Relaxed structures from a DFT study of the Σ83 (119)[1-10] symmetric tilt grain boundary in fluorite NiSi2

They can include metastable forms and reference structures, such as a clean host or a free molecule. Learned potentials proposed many of the starting structures, and made any amorphous part.

One form of the boundary (46 Ni and 92 Si atoms), relaxed in r2SCAN:
138
Lattice="3.8085 0 0 1.9043 17.3487 0 0 0 27.8275" pbc="T T T"
Ni 3.852 15.488 0.178
Si 1.909 7.717 0.253
Ni 1.948 1.871 0.546
Si 3.811 9.643 0.474
Si 1.915 11.536 0.768
Si 3.832 13.376 1.106
Ni 1.936 5.638 1.303
Si 1.945 15.288 1.47
Si 3.862 17.197 1.719
Ni 1.905 9.462 1.773
Si 3.852 1.661 1.865
Si 1.942 3.493 2.236
Ni 1.927 13.17 2.419
Si 3.84 5.433 2.599
Si 1.928 7.388 2.88
Ni 1.962 17.014 3.01
Si 3.811 9.257 3.092
Si 1.899 11.085 3.438
Ni 3.846 3.235 3.498
Si 3.823 12.982 3.777
Si 1.954 14.905 4.056
Ni 3.834 7.247 4.162
Si 3.867 16.775 4.383
Ni 3.791 10.844 4.749
Si 3.857 1.228 4.767
Si 1.944 3.022 4.88
Si 3.829 5.066 5.019
Ni 3.852 14.694 5.3
Si 1.927 7.021 5.595
Si 3.837 8.804 5.925
Si 1.932 10.738 6.049
Ni 1.956 0.95 6.07
Ni 1.924 4.845 6.14
Si 4.417 12.691 6.328
Si 2.104 14.641 7.014
Si 3.853 1.713 7.317
Si 3.824 4.096 7.319
Ni 1.913 8.747 7.325
Si 4.025 16.163 7.356
Si 3.28 12.657 8.354
Ni 1.918 4.839 8.5
Ni 1.939 0.951 8.562
Si 1.885 10.757 8.582
Si 3.796 8.792 8.724
Si 1.899 7.015 9.047
Ni 3.613 14.681 9.342
Si 3.821 5.053 9.622
Si 1.904 3.018 9.761
Si 3.818 1.219 9.866
Ni 3.841 10.831 9.897
Si 3.742 16.754 10.237
Ni 3.8 7.229 10.484
Si 1.751 14.89 10.571
Si 3.779 12.98 10.865
Ni 3.806 3.223 11.141
Si 1.918 11.072 11.206
Si 3.809 9.245 11.546
Ni 5.643 17.006 11.622
Si 1.897 7.375 11.764
Si 3.799 5.418 12.045
Ni 1.868 13.155 12.226
Si 1.897 3.48 12.403
Si 3.765 1.646 12.769
Ni 1.903 9.449 12.868
Si 3.746 17.185 12.912
Si 1.859 15.278 13.157
Ni 1.895 5.623 13.342
Si 3.771 13.362 13.538
Si 1.875 11.523 13.876
Ni 1.861 1.861 14.092
Si 3.804 9.632 14.167
Si 1.902 7.705 14.388
Ni 3.765 15.478 14.46
Si 3.798 5.813 14.681
Si 1.881 3.973 15.02
Ni 3.777 11.711 15.217
Si 3.768 2.061 15.384
Si 1.851 0.152 15.633
Ni 3.808 7.887 15.686
Si 1.861 15.688 15.779
Si 3.771 13.856 16.15
Ni 3.786 4.178 16.332
Si 1.873 11.916 16.513
Si 3.785 9.96 16.793
Ni 3.75 0.335 16.924
Si 1.902 8.092 17.006
Si 3.814 6.264 17.352
Ni 1.866 14.114 17.412
Si 1.89 4.367 17.691
Si 3.758 2.443 17.97
Ni 1.879 10.102 18.075
Si 1.846 0.574 18.296
Ni 1.922 6.505 18.662
Si 1.856 16.121 18.681
Si 3.769 14.326 18.793
Si 1.884 12.282 18.933
Ni 1.861 2.655 19.214
Si 3.786 10.327 19.508
Si 1.876 8.545 19.839
Si 3.78 6.611 19.963
Ni 3.757 16.399 19.983
Ni 3.789 12.503 20.054
Si 1.296 4.657 20.242
Si 3.609 2.708 20.927
Ni 3.8 8.601 21.238
Si 1.888 13.253 21.233
Si 1.86 15.636 21.231
Si 1.688 1.186 21.27
Si 2.432 4.692 22.268
Ni 3.795 12.51 22.414
Si 3.828 6.591 22.496
Ni 3.774 16.398 22.475
Si 1.917 8.556 22.638
Si 3.814 10.334 22.96
Ni 2.1 2.668 23.256
Si 1.892 12.296 23.536
Si 3.808 14.331 23.675
Ni 1.871 6.518 23.81
Si 1.895 16.13 23.78
Si 1.97 0.595 24.151
Ni 1.912 10.12 24.398
Si 3.962 2.459 24.485
Si 1.934 4.369 24.779
Si 3.795 6.276 25.12
Ni 1.906 14.126 25.055
Ni 0.07 0.342 25.536
Si 1.904 8.104 25.46
Si 3.816 9.974 25.678
Si 1.914 11.931 25.959
Ni 3.845 4.194 26.14
Si 3.816 13.869 26.317
Si 1.948 15.703 26.683
Si 1.967 0.163 26.826
Ni 3.81 7.9 26.782
Si 3.854 2.071 27.071
Ni 3.818 11.726 27.256
Si 1.942 3.987 27.452
Si 3.838 5.826 27.789

One form of the boundary (48 Ni and 96 Si atoms), relaxed in r2SCAN:
144
Lattice="3.8085 0 0 1.9043 17.3487 0 0 0 28.8893" pbc="T T T"
Ni 3.85 13.324 0.067
Si 1.934 5.759 0.331
Si 3.835 7.629 0.628
Ni 3.831 17.177 0.688
Si 1.941 9.441 0.803
Si 3.851 11.267 1.122
Ni 1.935 3.614 1.181
Si 1.944 13.13 1.382
Si 3.839 15.055 1.634
Ni 1.924 7.436 1.978
Si 1.928 16.988 2.016
Si 1.932 1.554 2.273
Si 3.841 3.407 2.495
Ni 1.949 11.037 2.452
Si 1.942 5.251 2.855
Ni 1.934 14.849 2.931
Si 3.822 7.19 3.321
Ni 3.835 1.397 3.55
Si 1.966 9.026 3.713
Si 3.855 10.815 3.811
Si 1.933 12.773 3.989
Ni 3.844 5.002 4.094
Si 3.838 14.714 4.24
Si 1.932 16.63 4.56
Si 1.932 1.208 4.959
Ni 3.876 8.824 5.095
Si 3.849 2.987 5.297
Ni 3.834 12.54 5.283
Si 2.019 4.861 5.48
Ni 3.835 16.466 5.728
Si 4.373 6.688 5.794
Ni 1.916 2.81 6.635
Si 3.855 10.593 6.621
Si 1.926 12.55 6.615
Si 1.993 8.658 6.658
Si 3.812 14.409 6.655
Si 1.894 0.676 7.718
Si 3.586 5.899 7.761
Si 3.802 3.548 7.87
Ni 1.906 14.426 7.894
Ni 1.935 10.69 8.015
Si 1.892 16.671 8.418
Ni 1.782 6.976 8.607
Si 3.811 14.641 9.102
Ni 1.881 2.952 9.155
Si 1.901 12.674 9.274
Si 3.819 10.845 9.362
Si 1.856 8.99 9.622
Si 3.715 7.148 9.907
Ni 3.794 16.782 9.949
Si 1.839 5.144 10.047
Si 3.779 3.262 10.441
Ni 3.802 12.846 10.602
Si 1.881 1.493 10.886
Ni 3.764 9.201 11.006
Si 1.889 16.99 11.169
Ni 3.751 5.398 11.477
Si 3.792 15.057 11.505
Si 1.894 13.097 11.871
Si 3.776 11.193 12.159
Ni 3.784 1.712 12.259
Si 1.863 9.375 12.306
Si 3.77 7.472 12.559
Si 1.852 5.613 12.796
Ni 1.886 15.257 12.782
Si 3.767 3.809 13.177
Si 1.878 1.903 13.525
Ni 1.873 11.39 13.482
Si 5.691 17.343 13.809
Ni 1.867 7.693 13.894
Si 3.788 15.452 14.095
Si 1.875 13.541 14.372
Ni 1.863 4.025 14.511
Si 3.779 11.59 14.775
Ni 1.882 0.172 15.133
Si 1.878 9.72 15.072
Si 3.772 7.907 15.247
Si 1.862 6.082 15.566
Ni 3.778 13.735 15.625
Si 3.769 4.218 15.826
Si 1.874 2.294 16.079
Ni 3.789 9.912 16.422
Si 3.785 0.36 16.46
Si 3.781 15.795 16.717
Ni 3.763 6.311 16.897
Si 1.872 13.941 16.939
Si 3.771 12.098 17.299
Ni 3.778 2.499 17.375
Si 1.891 10.158 17.766
Ni 1.877 15.952 17.994
Si 3.746 8.322 18.158
Si 1.858 6.534 18.256
Si 3.78 4.576 18.434
Ni 1.869 12.347 18.539
Si 1.875 2.635 18.685
Si 3.781 0.719 19.004
Si 3.78 16.141 19.404
Ni 1.836 8.525 19.539
Ni 1.879 4.809 19.727
Si 1.863 14.362 19.741
Si 3.694 12.488 19.925
Ni 1.877 0.883 20.173
Si 1.34 10.661 20.239
Si 1.901 2.94 21.1
Si 3.786 4.798 21.06
Si 1.858 6.756 21.066
Si 3.72 8.69 21.102
Ni 3.797 14.539 21.079
Si 2.127 11.45 22.206
Si 3.818 16.673 22.162
Ni 3.806 2.923 22.338
Si 1.911 13.801 22.314
Ni 3.778 6.659 22.46
Si 3.821 0.677 22.863
Ni 3.931 10.373 23.052
Si 1.902 2.708 23.547
Ni 3.832 14.397 23.6
Si 3.811 4.674 23.718
Si 1.894 6.504 23.806
Si 3.857 8.359 24.067
Ni 1.919 0.567 24.394
Si 1.998 10.201 24.352
Si 3.874 12.205 24.492
Si 1.934 14.087 24.886
Ni 1.911 4.503 25.046
Si 3.832 15.855 25.33
Ni 1.949 8.147 25.45
Si 3.824 0.359 25.614
Si 1.921 2.292 25.95
Ni 1.962 11.951 25.921
Si 3.819 4.252 26.316
Si 1.937 6.156 26.604
Ni 1.929 15.637 26.703
Si 3.85 7.973 26.751
Si 1.943 9.876 27.004
Ni 3.826 2.092 27.227
Si 3.861 11.735 27.241
Si 1.946 13.54 27.621
Ni 3.84 5.959 27.927
Si 3.835 15.446 27.97
Si 0.022 0.006 28.254
Ni 3.846 9.656 28.339
Si 1.924 1.897 28.54
Si 3.838 3.807 28.817

One form of the boundary (48 Ni and 96 Si atoms), relaxed in r2SCAN:
144
Lattice="3.8085 0 0 1.9043 17.3487 0 0 0 29.0933" pbc="T T T"
Si 3.876 5.811 0.006
Ni 3.864 15.336 0.088
Si 1.942 7.648 0.223
Si 3.832 9.46 0.544
Ni 1.99 1.846 0.657
Si 1.922 11.278 0.707
Si 3.824 13.174 0.994
Ni 1.976 5.633 1.369
Si 1.958 15.132 1.359
Si 3.88 17.077 1.666
Ni 1.926 9.279 1.879
Si 3.898 1.624 1.984
Si 2.016 3.494 2.301
Ni 1.913 12.941 2.281
Si 3.879 5.434 2.707
Ni 1.975 16.881 2.921
Si 1.942 7.265 3.071
Si 3.83 9.088 3.226
Si 1.909 10.93 3.51
Ni 3.931 3.28 3.573
Si 3.812 12.726 3.613
Si 1.878 14.733 3.804
Si 3.887 16.637 4.297
Ni 3.844 7.112 4.4
Si 0.266 1.157 4.649
Si 2.035 3.021 4.92
Ni 3.809 10.721 4.87
Ni 3.763 14.455 5.013
Si 3.847 4.954 5.236
Ni 2.232 0.958 5.851
Si 1.934 6.922 5.858
Si 3.815 8.717 6.198
Si 1.899 10.634 6.253
Si 3.776 12.576 6.282
Si 1.857 14.481 6.29
Ni 1.933 4.695 6.436
Si 5.364 16.672 7.103
Si 2.112 2.54 7.639
Ni 1.903 8.722 7.642
Ni 1.86 12.539 7.614
Si 3.861 4.202 7.678
Si 3.483 16.602 8.506
Si 1.799 14.566 8.781
Ni 1.927 4.83 8.88
Si 3.754 12.664 8.94
Si 1.869 10.688 9.013
Si 3.801 8.836 9.078
Si 1.905 7.049 9.448
Ni 1.811 1.24 9.581
Si 3.819 5.133 10.066
Ni 3.706 14.726 10.059
Ni 3.767 10.878 10.395
Si 1.859 3.273 10.497
Si 3.722 1.437 10.739
Ni 3.809 7.303 10.894
Si 3.734 16.865 11.031
Si 1.807 14.939 11.365
Si 3.732 12.964 11.555
Ni 3.764 3.547 11.82
Si 1.858 11.12 11.754
Si 3.777 9.298 12.076
Si 1.896 7.491 12.215
Ni 5.639 17.042 12.36
Si 3.79 5.687 12.615
Ni 1.822 13.171 12.905
Si 1.861 3.734 13.051
Si 3.752 1.803 13.312
Ni 1.871 9.501 13.429
Si 3.735 17.243 13.653
Ni 1.887 5.897 13.927
Si 1.821 15.304 13.909
Si 3.728 13.387 14.249
Ni 1.849 2.012 14.635
Si 1.837 11.537 14.553
Si 3.771 9.701 14.77
Si 1.881 7.889 15.091
Ni 3.723 15.503 15.204
Si 3.791 6.071 15.253
Si 1.889 4.174 15.54
Si 3.755 2.217 15.906
Ni 3.737 11.716 15.916
Si 1.833 0.272 16.213
Ni 3.787 8.07 16.426
Si 1.815 15.725 16.53
Ni 3.8 4.408 16.828
Si 3.696 13.855 16.848
Si 1.834 11.915 17.253
Ni 3.738 0.468 17.468
Si 3.771 10.084 17.618
Si 1.883 8.261 17.773
Si 3.803 6.419 18.057
Ni 1.782 14.069 18.12
Si 1.901 4.623 18.16
Si 3.835 2.616 18.351
Si 1.826 0.712 18.843
Ni 1.869 10.237 18.947
Si 5.447 16.192 19.196
Ni 1.904 6.627 19.416
Si 3.678 14.328 19.466
Ni 1.95 2.894 19.56
Si 1.866 12.395 19.782
Si 3.778 10.427 20.405
Ni 3.481 16.391 20.398
Si 1.898 8.632 20.745
Si 3.856 2.868 20.836
Si 1.937 4.773 20.829
Si 3.814 6.715 20.8
Ni 3.78 12.653 20.983
Si 0.348 0.677 21.65
Ni 3.853 4.81 22.161
Ni 3.809 8.627 22.189
Si 1.852 13.146 22.225
Si 3.601 14.809 22.186
Si 2.23 0.747 23.052
Si 3.914 2.783 23.328
Ni 3.786 12.519 23.426
Si 1.959 4.684 23.486
Si 3.844 6.661 23.559
Si 1.912 8.513 23.625
Si 3.808 10.3 23.995
Ni 3.902 16.109 24.127
Ni 2.007 2.623 24.605
Si 1.893 12.216 24.613
Ni 1.946 6.471 24.942
Si 3.854 14.076 25.044
Si 1.991 15.911 25.286
Ni 1.904 10.046 25.441
Si 1.979 0.484 25.578
Si 3.906 2.409 25.911
Si 1.981 4.385 26.102
Si 3.854 6.229 26.301
Ni 1.949 13.802 26.367
Si 1.936 8.051 26.622
Si 3.817 9.858 26.762
Ni 0.074 0.307 26.907
Si 1.923 11.662 27.162
Ni 3.891 4.178 27.451
Si 3.852 13.615 27.598
Si 1.961 15.546 27.858
Ni 3.842 7.848 27.976
Si 1.978 0.106 28.2
Si 3.892 2.045 28.456
Ni 3.826 11.452 28.474
Si 1.985 3.962 28.795

One form of the boundary (48 Ni and 96 Si atoms), relaxed in r2SCAN:
144
Lattice="3.8085 0 0 1.9043 17.3487 0 0 0 28.759" pbc="T T T"
Si 2.792 1.137 0.075
Si 0.861 2.963 0.269
Ni 2.725 10.874 0.426
Si 2.734 4.797 0.589
Si 0.813 6.746 0.985
Ni 2.793 14.678 1.031
Si 2.707 8.677 1.274
Ni 0.891 0.939 1.427
Si 4.632 10.677 1.729
Ni 0.825 4.59 1.92
Si 2.756 12.568 2.064
Si 4.693 14.463 2.366
Ni 4.605 8.48 2.531
Si 2.797 16.295 2.676
Si 2.795 0.741 2.775
Si 0.891 2.566 3.073
Si 2.734 4.406 3.259
Ni 4.659 12.399 3.376
Si 0.782 6.353 3.476
Si 2.695 8.285 3.838
Ni 4.703 16.117 3.999
Si 4.662 10.184 4.155
Ni 2.81 2.35 4.416
Ni 2.669 6.144 4.755
Si 2.756 12.152 4.763
Si 4.688 14.045 5.07
Ni 2.759 9.94 5.343
Si 2.802 15.901 5.402
Si 2.844 0.361 5.714
Si 0.912 2.2 5.784
Si 2.825 4.12 5.887
Si 0.803 6.085 6.081
Si 2.99 7.91 6.385
Ni 2.783 13.866 6.384
Si 4.592 10.224 6.804
Ni 0.962 0.23 7.081
Ni 0.931 4.028 7.201
Ni 2.728 11.479 7.248
Si 4.608 12.822 7.378
Si 1.324 8.228 8.045
Si 2.884 0.037 8.516
Si 0.963 2.057 8.516
Si 2.846 3.927 8.525
Si 2.918 15.479 8.503
Si 1.002 5.928 8.581
Ni 3.215 9.471 8.965
Si 5.19 13.477 9.504
Si 3.052 11.719 9.61
Ni 2.927 5.741 9.846
Ni 2.876 2.009 9.873
Ni 4.829 15.651 10.135
Si 1.279 9.682 10.227
Si 3.057 7.878 10.595
Si 1.035 5.941 11.058
Ni 4.876 11.81 11.118
Si 0.988 2.177 11.236
Si 2.921 3.971 11.197
Si 2.908 0.274 11.405
Si 2.928 15.826 11.533
Si 4.834 14.009 11.938
Ni 1.135 8.072 11.966
Si 2.982 12.03 12.389
Ni 1.025 4.147 12.529
Ni 1.003 0.487 12.804
Si 4.904 10.213 12.778
Si 3.03 8.25 13.204
Ni 2.944 14.209 13.28
Si 1.083 6.304 13.506
Si 2.935 4.37 13.829
Si 1.016 2.471 14.067
Ni 2.997 10.424 14.09
Si 2.913 0.687 14.16
Si 2.921 16.212 14.454
Si 4.852 14.386 14.648
Ni 2.987 6.475 14.805
Si 2.979 12.552 14.968
Ni 2.92 2.671 15.411
Si 4.9 10.602 15.365
Si 3.006 8.672 15.654
Ni 4.822 16.41 15.806
Si 1.08 6.671 16.109
Ni 4.888 12.759 16.299
Si 2.957 4.78 16.443
Si 1.019 2.886 16.745
Ni 1.108 8.868 16.91
Si 2.916 1.053 17.056
Si 2.918 16.608 17.155
Si 4.822 14.782 17.452
Si 2.979 12.943 17.638
Ni 1.053 4.95 17.756
Si 4.931 10.996 17.856
Si 3.018 9.064 18.218
Ni 1.009 1.232 18.378
Si 1.051 7.164 18.534
Ni 2.903 14.999 18.796
Si 2.957 5.197 19.143
Ni 3.044 11.205 19.135
Si 1.024 3.304 19.449
Ni 2.954 7.408 19.722
Si 2.911 1.448 19.781
Si 2.869 16.988 20.093
Si 4.801 15.148 20.164
Si 2.888 13.229 20.267
Si 4.91 11.264 20.46
Ni 2.93 3.482 20.764
Si 2.723 9.439 20.764
Si 1.121 7.124 21.183
Ni 4.75 17.118 21.46
Ni 2.985 5.87 21.628
Ni 4.781 13.321 21.58
Si 1.105 4.527 21.758
Si 4.389 9.12 22.425
Si 2.795 1.87 22.882
Si 2.867 13.421 22.905
Si 4.75 15.292 22.895
Si 2.829 17.312 22.895
Si 4.711 11.421 22.961
Ni 2.498 7.878 23.345
Si 0.523 3.872 23.884
Si 2.66 5.629 23.99
Ni 2.785 11.608 24.226
Ni 2.837 15.34 24.252
Ni 0.884 1.698 24.515
Si 4.433 7.667 24.606
Si 2.655 9.471 24.975
Si 4.678 11.408 25.438
Ni 0.837 5.539 25.497
Si 2.792 13.378 25.576
Si 4.725 15.171 25.615
Si 2.805 17.075 25.785
Si 2.785 1.522 25.913
Si 0.879 3.339 26.317
Ni 4.578 9.277 26.346
Si 2.731 5.318 26.769
Ni 4.688 13.202 26.908
Si 0.809 7.136 27.157
Ni 4.71 16.862 27.183
Si 2.683 9.099 27.584
Ni 2.769 3.14 27.659
Si 4.629 11.045 27.886
Si 2.778 12.979 28.208
Si 4.697 14.878 28.447
Ni 2.716 6.925 28.469
Si 2.8 16.661 28.539

The cleaved cell (46 Ni and 92 Si atoms), relaxed in r2SCAN:
138
Lattice="3.8085 0 0 1.9043 17.3487 0 0 0 40.8275" pbc="T T F"
Si 3.785 3.995 6.637
Si 3.783 1.563 6.955
Ni 1.882 8.738 7.281
Ni 1.88 4.792 7.631
Si 3.786 12.524 7.809
Si 1.882 10.901 7.928
Ni 1.879 1.124 8.148
Si 3.786 8.808 8.355
Si 1.883 6.894 8.565
Si 3.784 5.053 8.902
Ni 3.782 14.571 8.863
Si 1.878 3.138 9.148
Si 3.783 1.261 9.432
Ni 3.787 10.869 9.501
Si 3.781 16.724 9.639
Ni 3.789 7.087 10.034
Si 1.878 14.873 10.002
Si 3.783 12.965 10.399
Ni 3.781 3.35 10.574
Si 1.883 11.085 10.716
Si 3.79 9.188 10.996
Ni 1.876 16.987 11.094
Si 1.884 7.295 11.28
Si 3.786 5.411 11.593
Ni 1.878 13.188 11.741
Si 1.877 3.535 11.86
Si 3.778 1.678 12.157
Ni 1.887 9.394 12.33
Si 3.78 17.166 12.357
Si 1.874 15.297 12.648
Ni 1.884 5.605 12.914
Si 3.782 13.366 13.03
Si 1.881 11.493 13.328
Ni 1.874 1.871 13.501
Si 3.791 9.596 13.634
Si 1.893 7.698 13.895
Ni 3.777 15.488 13.947
Si 3.788 5.796 14.208
Si 1.882 3.944 14.525
Ni 3.786 11.681 14.681
Si 3.777 2.058 14.818
Si 1.861 0.169 15.07
Ni 3.799 7.878 15.194
Si 1.871 15.692 15.249
Si 3.782 13.841 15.609
Ni 3.788 4.136 15.84
Si 1.881 11.893 15.979
Si 3.789 9.954 16.279
Ni 3.76 0.347 16.373
Si 1.895 8.086 16.499
Si 3.817 6.24 16.838
Ni 1.877 14.103 16.869
Si 1.891 4.336 17.182
Si 3.759 2.421 17.462
Ni 1.884 10.096 17.566
Si 1.854 0.567 17.747
Ni 1.925 6.48 18.148
Si 1.868 16.117 18.134
Si 3.779 14.319 18.248
Si 1.894 12.282 18.4
Ni 1.858 2.625 18.719
Si 3.792 10.328 18.982
Si 1.882 8.536 19.317
Si 3.786 6.606 19.445
Ni 3.771 16.4 19.445
Ni 3.799 12.508 19.523
Si 1.321 4.656 19.725
Si 3.641 2.72 20.377
Ni 3.806 8.599 20.709
Si 1.897 13.259 20.699
Si 1.871 15.645 20.698
Si 1.719 1.199 20.782
Si 2.463 4.688 21.75
Ni 3.802 12.511 21.878
Si 3.838 6.599 21.981
Ni 3.782 16.415 21.955
Si 1.925 8.55 22.104
Si 3.822 10.334 22.428
Ni 2.1 2.679 22.743
Si 1.899 12.287 22.995
Si 3.818 14.334 23.138
Ni 1.883 6.521 23.294
Si 1.902 16.147 23.268
Si 1.974 0.614 23.637
Ni 1.922 10.11 23.85
Si 3.964 2.48 23.975
Si 1.939 4.375 24.267
Ni 1.915 14.126 24.51
Si 3.806 6.278 24.607
Si 1.915 8.111 24.942
Ni 0.074 0.38 25.029
Si 3.826 9.965 25.133
Si 1.922 11.921 25.411
Ni 3.85 4.196 25.621
Si 3.823 13.863 25.763
Si 1.951 15.722 26.121
Si 1.97 0.205 26.322
Ni 3.82 7.906 26.26
Si 3.855 2.096 26.592
Ni 3.827 11.707 26.696
Si 1.946 3.99 26.941
Si 3.841 5.828 27.276
Ni 3.854 15.506 27.425
Si 1.92 7.718 27.563
Si 3.827 9.643 27.792
Ni 1.948 1.9 27.906
Si 1.925 11.514 28.041
Si 3.841 13.38 28.343
Ni 1.938 5.633 28.577
Si 1.947 15.314 28.716
Si 3.853 17.203 29.005
Ni 1.923 9.456 29.086
Si 3.851 1.725 29.264
Si 1.945 3.544 29.604
Ni 1.937 13.173 29.628
Si 3.842 5.459 29.914
Si 1.933 7.362 30.156
Ni 1.949 17.026 30.3
Si 3.829 9.256 30.419
Si 1.925 11.113 30.729
Ni 3.849 3.358 30.857
Si 3.84 12.957 30.968
Si 1.943 14.879 31.241
Ni 3.838 7.203 31.393
Si 3.853 16.776 31.631
Ni 3.827 10.914 31.975
Si 3.85 1.325 32.07
Si 1.944 3.135 32.353
Ni 3.849 14.641 32.443
Si 3.843 5.082 32.515
Si 1.934 7.137 32.951
Ni 1.946 0.986 33.206
Si 3.838 8.832 33.174
Si 1.924 10.703 33.445
Ni 1.939 4.997 33.607
Si 3.835 12.592 33.75
Si 1.945 14.517 33.916
Si 3.845 16.244 34.19

The cleaved cell (46 Ni and 92 Si atoms), relaxed in r2SCAN:
138
Lattice="3.8085 0 0 1.9043 17.3487 0 0 0 40.8275" pbc="T T F"
Si 3.796 4.103 6.621
Si 3.789 1.671 6.955
Ni 1.89 4.883 7.631
Si 3.794 12.487 7.791
Si 1.89 10.777 8.018
Ni 1.886 1.155 8.125
Si 3.795 8.778 8.2
Si 1.892 7.016 8.523
Ni 3.788 14.546 8.839
Si 3.793 5.085 8.904
Si 1.887 3.18 9.108
Si 3.79 1.266 9.415
Ni 3.795 10.83 9.484
Si 3.788 16.721 9.595
Ni 3.798 7.124 10.029
Si 1.884 14.861 9.969
Si 3.789 12.936 10.374
Ni 3.791 3.359 10.557
Si 1.891 11.064 10.705
Si 3.797 9.187 11.007
Ni 1.883 16.978 11.062
Si 1.893 7.308 11.279
Si 3.795 5.428 11.568
Ni 1.884 13.17 11.714
Si 1.886 3.536 11.839
Si 3.786 1.676 12.126
Ni 1.893 9.4 12.34
Si 3.787 17.158 12.322
Si 1.88 15.286 12.619
Ni 1.891 5.605 12.897
Si 3.788 13.358 13.006
Si 1.886 11.496 13.328
Ni 1.881 1.861 13.474
Si 3.797 9.599 13.634
Si 1.898 7.694 13.891
Ni 3.783 15.483 13.92
Si 3.796 5.794 14.195
Si 1.889 3.937 14.501
Ni 3.789 11.687 14.676
Si 3.784 2.051 14.79
Si 1.868 0.164 15.044
Ni 3.803 7.875 15.189
Si 1.877 15.689 15.221
Si 3.785 13.844 15.594
Ni 3.795 4.127 15.821
Si 1.885 11.896 15.968
Ni 3.766 0.343 16.348
Si 3.792 9.954 16.271
Si 1.899 8.082 16.493
Si 3.82 6.23 16.825
Ni 1.88 14.109 16.851
Si 1.897 4.327 17.165
Si 3.767 2.414 17.444
Ni 1.886 10.095 17.554
Si 1.86 0.562 17.721
Ni 1.927 6.47 18.136
Si 1.871 16.119 18.113
Si 3.782 14.32 18.231
Si 1.894 12.284 18.383
Ni 1.866 2.615 18.704
Si 3.793 10.327 18.968
Si 1.881 8.531 19.303
Si 3.787 6.6 19.432
Ni 3.774 16.398 19.426
Ni 3.799 12.509 19.504
Si 1.324 4.647 19.707
Si 3.645 2.716 20.361
Ni 3.804 8.596 20.694
Si 1.896 13.258 20.681
Si 1.871 15.644 20.679
Si 1.722 1.198 20.774
Si 2.458 4.685 21.736
Ni 3.799 12.507 21.859
Ni 3.78 16.412 21.936
Si 3.835 6.594 21.964
Si 1.922 8.547 22.087
Si 3.819 10.331 22.414
Ni 2.091 2.681 22.731
Si 1.895 12.281 22.976
Si 3.814 14.331 23.118
Ni 1.878 6.518 23.277
Si 1.899 16.142 23.25
Si 1.968 0.613 23.615
Ni 1.918 10.109 23.836
Si 3.957 2.478 23.959
Si 1.931 4.374 24.253
Ni 1.911 14.118 24.49
Si 3.8 6.274 24.591
Si 1.908 8.109 24.925
Ni 0.068 0.378 25.006
Si 3.821 9.962 25.121
Si 1.918 11.916 25.398
Ni 3.841 4.192 25.607
Si 3.818 13.855 25.745
Si 1.945 15.72 26.096
Ni 3.814 7.903 26.242
Si 1.963 0.204 26.3
Si 3.847 2.09 26.572
Ni 3.822 11.7 26.689
Si 1.938 3.986 26.922
Si 3.833 5.826 27.256
Ni 3.848 15.505 27.395
Si 1.913 7.717 27.546
Si 3.82 9.634 27.779
Ni 1.94 1.894 27.889
Si 1.92 11.506 28.037
Si 3.835 13.386 28.321
Ni 1.929 5.634 28.55
Si 1.941 15.315 28.687
Si 3.845 17.194 28.983
Ni 1.916 9.441 29.076
Si 3.843 1.717 29.247
Si 1.937 3.546 29.574
Ni 1.931 13.189 29.601
Si 3.834 5.453 29.885
Si 1.924 7.349 30.151
Ni 1.941 17.011 30.278
Si 3.822 9.25 30.423
Si 1.92 11.122 30.696
Ni 3.841 3.362 30.832
Si 3.834 12.98 30.943
Si 1.936 14.872 31.236
Ni 3.829 7.175 31.398
Si 3.845 16.767 31.613
Ni 3.823 10.942 31.94
Si 3.842 1.316 32.031
Si 1.935 3.109 32.299
Si 3.835 5.062 32.525
Ni 3.841 14.638 32.452
Si 1.925 6.983 32.872
Si 3.828 8.866 33.089
Ni 1.938 0.992 33.172
Si 1.918 10.885 33.495
Ni 1.93 4.892 33.624
Si 3.822 12.578 33.729
Si 1.937 14.592 33.926
Ni 1.924 8.769 34.206
Si 3.838 16.278 34.178
